Relaxed structures from a DFT study of CH3NH2 adsorbed on N-terminated ε-TaN(10-11)

They can include metastable forms and reference structures, such as a clean host or a free molecule. Learned potentials proposed many of the starting structures, and made any amorphous part.

A slab (CH5N49Ta48), relaxed in rev-vdW-DF2 with the first 56 atoms held:
103
Lattice="10.7408 0 0 0 10.4199 0 0 0 25" pbc="T T F"
N 3.712 1.023 6
N 9.083 3.628 6
N 3.712 6.233 6
N 9.083 8.838 6
Ta 5.541 0 6.553
Ta 0.17 2.605 6.553
Ta 5.541 5.21 6.553
Ta 0.17 7.815 6.553
Ta 2.224 0 6.961
N 7.594 0.559 6.961
Ta 7.594 2.605 6.961
N 2.224 3.164 6.961
Ta 2.224 5.21 6.961
N 7.594 5.769 6.961
Ta 7.594 7.815 6.961
N 2.224 8.374 6.961
Ta 9.648 0 7.369
Ta 4.277 2.605 7.369
Ta 9.648 5.21 7.369
Ta 4.277 7.815 7.369
N 0.735 1.023 7.922
N 6.106 3.628 7.922
N 0.735 6.233 7.922
N 6.106 8.838 7.922
N 5.292 1.023 8.447
N 10.662 3.628 8.447
N 5.292 6.233 8.447
N 10.662 8.838 8.447
Ta 7.12 0 9
Ta 1.75 2.605 9
Ta 7.12 5.21 9
Ta 1.75 7.815 9
Ta 3.803 0 9.408
N 9.174 0.559 9.408
Ta 9.174 2.605 9.408
N 3.803 3.164 9.408
Ta 3.803 5.21 9.408
N 9.174 5.769 9.408
Ta 9.174 7.815 9.408
N 3.803 8.374 9.408
Ta 0.486 0 9.816
Ta 5.857 2.605 9.816
Ta 0.486 5.21 9.816
Ta 5.857 7.815 9.816
N 2.315 1.023 10.369
N 7.685 3.628 10.369
N 2.315 6.233 10.369
N 7.685 8.838 10.369
N 6.872 1.023 10.894
N 1.501 3.628 10.894
N 6.872 6.233 10.894
N 1.501 8.838 10.894
Ta 8.7 0 11.447
Ta 3.33 2.605 11.447
Ta 8.7 5.21 11.447
Ta 3.33 7.815 11.447
Ta 0.014 7.805 11.846
N 0.008 0.549 11.855
Ta 0.021 2.59 11.852
N 5.378 3.159 11.857
Ta 5.386 5.2 11.85
N 0.015 5.766 11.86
N 5.382 8.366 11.858
Ta 5.389 10.406 11.85
Ta 7.436 2.603 12.269
Ta 2.076 5.212 12.269
Ta 7.436 7.811 12.266
Ta 2.066 10.415 12.264
N 3.904 1.02 12.794
N 9.277 3.627 12.797
N 3.903 6.239 12.792
N 9.27 8.837 12.794
N 8.411 1.002 13.34
N 8.413 6.207 13.337
N 3.044 8.817 13.33
N 3.043 3.606 13.353
Ta 10.342 0.021 13.934
Ta 4.976 2.622 13.933
Ta 10.354 5.24 13.934
Ta 4.978 7.823 13.932
N 1.633 0.571 14.323
Ta 1.493 2.579 14.255
N 7.006 3.192 14.327
Ta 6.859 5.2 14.264
N 1.619 5.831 14.285
Ta 1.485 7.832 14.26
N 7 8.403 14.32
Ta 6.862 10.414 14.271
Ta 3.731 0.024 14.593
Ta 9.112 2.637 14.594
Ta 9.097 7.843 14.595
Ta 3.712 5.222 14.66
N 5.373 0.979 15.163
N 0.026 3.589 15.163
N 5.381 6.185 15.157
N 10.734 8.801 15.163
H 2.015 4.72 16.77
N 2.97 5.106 16.802
H 2.862 6.092 17.08
H 3.871 3.334 17.507
C 3.8 4.388 17.802
H 4.809 4.818 17.792
H 3.371 4.468 18.812

A slab (CH5N49Ta48), relaxed in rev-vdW-DF2 with the first 56 atoms held:
103
Lattice="10.7408 0 0 0 10.4199 0 0 0 25" pbc="T T F"
N 3.712 1.023 6
N 9.083 3.628 6
N 3.712 6.233 6
N 9.083 8.838 6
Ta 5.541 0 6.553
Ta 0.17 2.605 6.553
Ta 5.541 5.21 6.553
Ta 0.17 7.815 6.553
Ta 2.224 0 6.961
N 7.594 0.559 6.961
Ta 7.594 2.605 6.961
N 2.224 3.164 6.961
Ta 2.224 5.21 6.961
N 7.594 5.769 6.961
Ta 7.594 7.815 6.961
N 2.224 8.374 6.961
Ta 9.648 0 7.369
Ta 4.277 2.605 7.369
Ta 9.648 5.21 7.369
Ta 4.277 7.815 7.369
N 0.735 1.023 7.922
N 6.106 3.628 7.922
N 0.735 6.233 7.922
N 6.106 8.838 7.922
N 5.292 1.023 8.447
N 10.662 3.628 8.447
N 5.292 6.233 8.447
N 10.662 8.838 8.447
Ta 7.12 0 9
Ta 1.75 2.605 9
Ta 7.12 5.21 9
Ta 1.75 7.815 9
Ta 3.803 0 9.408
N 9.174 0.559 9.408
Ta 9.174 2.605 9.408
N 3.803 3.164 9.408
Ta 3.803 5.21 9.408
N 9.174 5.769 9.408
Ta 9.174 7.815 9.408
N 3.803 8.374 9.408
Ta 0.486 0 9.816
Ta 5.857 2.605 9.816
Ta 0.486 5.21 9.816
Ta 5.857 7.815 9.816
N 2.315 1.023 10.369
N 7.685 3.628 10.369
N 2.315 6.233 10.369
N 7.685 8.838 10.369
N 6.872 1.023 10.894
N 1.501 3.628 10.894
N 6.872 6.233 10.894
N 1.501 8.838 10.894
Ta 8.7 0 11.447
Ta 3.33 2.605 11.447
Ta 8.7 5.21 11.447
Ta 3.33 7.815 11.447
Ta 0.014 7.805 11.846
N 0.008 0.549 11.855
Ta 0.021 2.59 11.852
N 5.378 3.159 11.857
Ta 5.386 5.2 11.85
N 0.015 5.766 11.86
N 5.382 8.366 11.858
Ta 5.389 10.406 11.85
Ta 7.436 2.603 12.269
Ta 2.076 5.212 12.269
Ta 7.436 7.811 12.266
Ta 2.066 10.415 12.264
N 3.904 1.02 12.794
N 9.278 3.627 12.797
N 3.903 6.239 12.792
N 9.269 8.837 12.794
N 8.411 1.002 13.34
N 8.412 6.207 13.337
N 3.044 8.817 13.33
N 3.043 3.606 13.353
Ta 10.341 0.02 13.934
Ta 4.976 2.622 13.933
Ta 10.354 5.24 13.934
Ta 4.978 7.823 13.932
N 1.633 0.57 14.323
Ta 1.492 2.578 14.255
N 7.006 3.191 14.327
Ta 6.859 5.199 14.265
N 1.619 5.832 14.285
Ta 1.485 7.832 14.261
N 7 8.403 14.32
Ta 6.862 10.414 14.272
Ta 3.731 0.024 14.593
Ta 9.112 2.637 14.594
Ta 9.097 7.843 14.595
Ta 3.712 5.222 14.66
N 5.373 0.979 15.163
N 0.026 3.589 15.163
N 5.381 6.184 15.158
N 10.733 8.801 15.163
H 2.006 4.728 16.764
N 2.966 5.099 16.801
H 2.877 6.083 17.09
H 3.834 3.303 17.487
C 3.786 4.355 17.793
H 4.803 4.764 17.781
H 3.364 4.435 18.805

A slab (CH5N49Ta48), relaxed in rev-vdW-DF2 with the first 56 atoms held:
103
Lattice="10.7408 0 0 0 10.4199 0 0 0 25" pbc="T T F"
N 3.712 1.023 6
N 9.083 3.628 6
N 3.712 6.233 6
N 9.083 8.838 6
Ta 5.541 0 6.553
Ta 0.17 2.605 6.553
Ta 5.541 5.21 6.553
Ta 0.17 7.815 6.553
Ta 2.224 0 6.961
N 7.594 0.559 6.961
Ta 7.594 2.605 6.961
N 2.224 3.164 6.961
Ta 2.224 5.21 6.961
N 7.594 5.769 6.961
Ta 7.594 7.815 6.961
N 2.224 8.374 6.961
Ta 9.648 0 7.369
Ta 4.277 2.605 7.369
Ta 9.648 5.21 7.369
Ta 4.277 7.815 7.369
N 0.735 1.023 7.922
N 6.106 3.628 7.922
N 0.735 6.233 7.922
N 6.106 8.838 7.922
N 5.292 1.023 8.447
N 10.662 3.628 8.447
N 5.292 6.233 8.447
N 10.662 8.838 8.447
Ta 7.12 0 9
Ta 1.75 2.605 9
Ta 7.12 5.21 9
Ta 1.75 7.815 9
Ta 3.803 0 9.408
N 9.174 0.559 9.408
Ta 9.174 2.605 9.408
N 3.803 3.164 9.408
Ta 3.803 5.21 9.408
N 9.174 5.769 9.408
Ta 9.174 7.815 9.408
N 3.803 8.374 9.408
Ta 0.486 0 9.816
Ta 5.857 2.605 9.816
Ta 0.486 5.21 9.816
Ta 5.857 7.815 9.816
N 2.315 1.023 10.369
N 7.685 3.628 10.369
N 2.315 6.233 10.369
N 7.685 8.838 10.369
N 6.872 1.023 10.894
N 1.501 3.628 10.894
N 6.872 6.233 10.894
N 1.501 8.838 10.894
Ta 8.7 0 11.447
Ta 3.33 2.605 11.447
Ta 8.7 5.21 11.447
Ta 3.33 7.815 11.447
Ta 5.384 5.2 11.846
Ta 0.019 7.801 11.85
N 0.007 0.555 11.858
Ta 0.015 2.595 11.852
N 5.385 3.161 11.86
N 0.012 5.761 11.857
N 5.378 8.364 11.855
Ta 5.391 10.404 11.852
Ta 7.447 2.607 12.269
Ta 2.065 5.206 12.266
Ta 7.436 7.81 12.264
Ta 2.066 10.418 12.269
N 3.908 1.022 12.797
N 9.272 3.635 12.794
N 3.899 6.232 12.795
N 9.275 8.835 12.794
N 3.042 3.602 13.338
N 8.414 6.212 13.329
N 3.041 8.817 13.34
N 8.412 1 13.352
Ta 10.347 0.018 13.934
Ta 4.984 2.635 13.934
Ta 10.349 5.218 13.93
Ta 4.972 7.835 13.934
N 1.637 0.587 14.326
Ta 1.488 2.596 14.266
N 6.99 3.228 14.285
Ta 6.854 5.227 14.257
N 1.629 5.798 14.32
Ta 1.492 7.809 14.27
N 7.004 8.384 14.323
Ta 6.862 10.392 14.254
Ta 3.743 0.032 14.593
Ta 3.726 5.237 14.595
Ta 9.102 7.84 14.592
Ta 9.084 2.614 14.664
N 5.397 0.985 15.164
N 0.008 3.581 15.158
N 5.364 6.196 15.163
N 0.004 8.795 15.162
H 7.371 2.026 16.726
N 8.34 2.372 16.801
H 8.885 1.609 17.219
H 7.747 4.354 17.235
C 8.386 3.576 17.674
H 9.416 3.952 17.699
H 8.037 3.348 18.692

A slab (CH5N49Ta48), relaxed in rev-vdW-DF2 with the first 56 atoms held:
103
Lattice="10.7408 0 0 0 10.4199 0 0 0 25" pbc="T T F"
N 3.712 1.023 6
N 9.083 3.628 6
N 3.712 6.233 6
N 9.083 8.838 6
Ta 5.541 0 6.553
Ta 0.17 2.605 6.553
Ta 5.541 5.21 6.553
Ta 0.17 7.815 6.553
Ta 2.224 0 6.961
N 7.594 0.559 6.961
Ta 7.594 2.605 6.961
N 2.224 3.164 6.961
Ta 2.224 5.21 6.961
N 7.594 5.769 6.961
Ta 7.594 7.815 6.961
N 2.224 8.374 6.961
Ta 9.648 0 7.369
Ta 4.277 2.605 7.369
Ta 9.648 5.21 7.369
Ta 4.277 7.815 7.369
N 0.735 1.023 7.922
N 6.106 3.628 7.922
N 0.735 6.233 7.922
N 6.106 8.838 7.922
N 5.292 1.023 8.447
N 10.662 3.628 8.447
N 5.292 6.233 8.447
N 10.662 8.838 8.447
Ta 7.12 0 9
Ta 1.75 2.605 9
Ta 7.12 5.21 9
Ta 1.75 7.815 9
Ta 3.803 0 9.408
N 9.174 0.559 9.408
Ta 9.174 2.605 9.408
N 3.803 3.164 9.408
Ta 3.803 5.21 9.408
N 9.174 5.769 9.408
Ta 9.174 7.815 9.408
N 3.803 8.374 9.408
Ta 0.486 0 9.816
Ta 5.857 2.605 9.816
Ta 0.486 5.21 9.816
Ta 5.857 7.815 9.816
N 2.315 1.023 10.369
N 7.685 3.628 10.369
N 2.315 6.233 10.369
N 7.685 8.838 10.369
N 6.872 1.023 10.894
N 1.501 3.628 10.894
N 6.872 6.233 10.894
N 1.501 8.838 10.894
Ta 8.7 0 11.447
Ta 3.33 2.605 11.447
Ta 8.7 5.21 11.447
Ta 3.33 7.815 11.447
Ta 5.386 5.198 11.847
N 0.007 0.554 11.857
Ta 0.015 2.595 11.851
N 5.385 3.159 11.858
N 0.012 5.761 11.857
Ta 0.018 7.801 11.85
N 5.379 8.365 11.856
Ta 5.391 10.405 11.852
Ta 7.448 2.606 12.271
Ta 2.066 5.207 12.266
Ta 7.436 7.811 12.265
Ta 2.065 10.417 12.268
N 3.905 1.021 12.795
N 9.273 3.635 12.794
N 3.901 6.232 12.794
N 9.274 8.836 12.794
N 3.044 3.604 13.336
N 8.413 6.212 13.332
N 3.04 8.816 13.338
N 8.413 1.001 13.354
Ta 10.347 0.019 13.935
Ta 4.982 2.632 13.93
Ta 10.351 5.22 13.931
Ta 4.974 7.835 13.934
N 1.635 0.585 14.325
Ta 1.491 2.595 14.261
N 6.994 3.215 14.295
Ta 6.858 5.218 14.261
N 1.633 5.801 14.318
Ta 1.491 7.81 14.271
N 7.003 8.391 14.323
Ta 6.859 10.4 14.259
Ta 3.736 0.029 14.593
Ta 3.729 5.238 14.593
Ta 9.1 7.841 14.593
Ta 9.085 2.615 14.66
N 0.021 3.587 15.148
N 5.385 0.984 15.16
N 5.369 6.194 15.162
N 0.002 8.795 15.163
N 8.606 2.427 16.895
H 6.507 2.621 17.012
H 8.61 1.421 17.097
H 9.456 2.809 17.329
H 7.418 4.134 17.267
C 7.396 3.058 17.484
H 7.356 2.905 18.572

A slab (CH5N49Ta48), relaxed in rev-vdW-DF2 with the first 56 atoms held:
103
Lattice="10.7408 0 0 0 10.4199 0 0 0 25" pbc="T T F"
N 3.712 1.023 6
N 9.083 3.628 6
N 3.712 6.233 6
N 9.083 8.838 6
Ta 5.541 0 6.553
Ta 0.17 2.605 6.553
Ta 5.541 5.21 6.553
Ta 0.17 7.815 6.553
Ta 2.224 0 6.961
N 7.594 0.559 6.961
Ta 7.594 2.605 6.961
N 2.224 3.164 6.961
Ta 2.224 5.21 6.961
N 7.594 5.769 6.961
Ta 7.594 7.815 6.961
N 2.224 8.374 6.961
Ta 9.648 0 7.369
Ta 4.277 2.605 7.369
Ta 9.648 5.21 7.369
Ta 4.277 7.815 7.369
N 0.735 1.023 7.922
N 6.106 3.628 7.922
N 0.735 6.233 7.922
N 6.106 8.838 7.922
N 5.292 1.023 8.447
N 10.662 3.628 8.447
N 5.292 6.233 8.447
N 10.662 8.838 8.447
Ta 7.12 0 9
Ta 1.75 2.605 9
Ta 7.12 5.21 9
Ta 1.75 7.815 9
Ta 3.803 0 9.408
N 9.174 0.559 9.408
Ta 9.174 2.605 9.408
N 3.803 3.164 9.408
Ta 3.803 5.21 9.408
N 9.174 5.769 9.408
Ta 9.174 7.815 9.408
N 3.803 8.374 9.408
Ta 0.486 0 9.816
Ta 5.857 2.605 9.816
Ta 0.486 5.21 9.816
Ta 5.857 7.815 9.816
N 2.315 1.023 10.369
N 7.685 3.628 10.369
N 2.315 6.233 10.369
N 7.685 8.838 10.369
N 6.872 1.023 10.894
N 1.501 3.628 10.894
N 6.872 6.233 10.894
N 1.501 8.838 10.894
Ta 8.7 0 11.447
Ta 3.33 2.605 11.447
Ta 8.7 5.21 11.447
Ta 3.33 7.815 11.447
Ta 0.019 2.591 11.85
Ta 5.384 10.41 11.846
N 0.012 0.551 11.857
N 5.378 3.154 11.855
Ta 5.391 5.194 11.852
N 0.007 5.765 11.858
Ta 0.015 7.805 11.852
N 5.385 8.371 11.86
Ta 7.436 2.6 12.264
Ta 2.066 5.208 12.269
Ta 7.447 7.817 12.269
Ta 2.065 10.416 12.266
N 3.899 1.022 12.795
N 9.275 3.625 12.794
N 3.908 6.232 12.797
N 9.272 8.845 12.794
N 8.415 1.002 13.329
N 3.041 3.607 13.34
N 3.042 8.812 13.338
N 8.412 6.21 13.352
Ta 10.349 0.008 13.93
Ta 4.972 2.625 13.934
Ta 10.347 5.228 13.934
Ta 4.984 7.845 13.934
Ta 6.854 0.017 14.257
N 1.629 0.588 14.32
Ta 1.492 2.599 14.27
N 7.004 3.174 14.323
Ta 6.862 5.182 14.254
N 1.637 5.797 14.326
Ta 1.488 7.806 14.266
N 6.99 8.438 14.285
Ta 3.726 0.028 14.595
Ta 9.102 2.63 14.592
Ta 3.743 5.242 14.593
Ta 9.084 7.824 14.664
N 5.363 0.986 15.163
N 0.004 3.585 15.162
N 5.397 6.195 15.164
N 0.008 8.79 15.159
H 7.372 7.235 16.727
N 8.34 7.582 16.802
H 8.887 6.821 17.219
H 7.741 9.563 17.238
C 8.384 8.787 17.675
H 9.413 9.167 17.697
H 8.039 8.557 18.693
